Relaxed crystal structures

Sc6SeO12 (R-3), relaxed in HSE06:
{"group": "R-3", "cell": {"a": 9.077, "c": 8.696}, "sites": [["Sc", "18f", 0.0402, 0.2539, 0.642], ["Se", "3a", 0, 0, 0], ["O", "18f", 0.0281, 0.2227, 0.3994], ["O", "18f", 0.0381, 0.1823, 0.8879]]}

ScHO (F-43m), relaxed in HSE06:
{"group": "F-43m", "cell": {"a": 4.886}, "sites": [["Sc", "4a", 0, 0, 0], ["O", "4c", 0.25, 0.25, 0.25], ["H", "4d", 0.75, 0.75, 0.75]]}

ScHO (F-43m), relaxed in r2SCAN:
{"group": "F-43m", "cell": {"a": 4.893}, "sites": [["Sc", "4a", 0, 0, 0], ["O", "4c", 0.25, 0.25, 0.25], ["H", "4d", 0.75, 0.75, 0.75]]}

ScHO (P21/c), relaxed in HSE06:
{"group": "P2_1/c", "cell": {"a": 5.053, "b": 5.142, "c": 5.207, "beta": 100.75}, "sites": [["Sc", "4e", 0.3064, 0.0264, 0.2096], ["O", "4e", 0.4621, 0.7529, 0.49], ["H", "4e", 0.0548, 0.3287, 0.3574]]}

ScHO (Pnma), relaxed in HSE06:
{"group": "Pnma", "cell": {"a": 7.127, "b": 3.391, "c": 4.922}, "sites": [["Sc", "4c", 0.1135, 0.25, 0.2701], ["O", "4c", 0.349, 0.25, 0.0297], ["H", "4c", 0.425, 0.25, 0.543]]}

ScHO (R-3m), relaxed in HSE06:
{"group": "R-3m", "cell": {"a": 3.486, "c": 17.161}, "sites": [["Sc", "6c", 0, 0, 0.2449], ["O", "6c", 0, 0, 0.117], ["H", "6c", 0, 0, 0.3659]]}
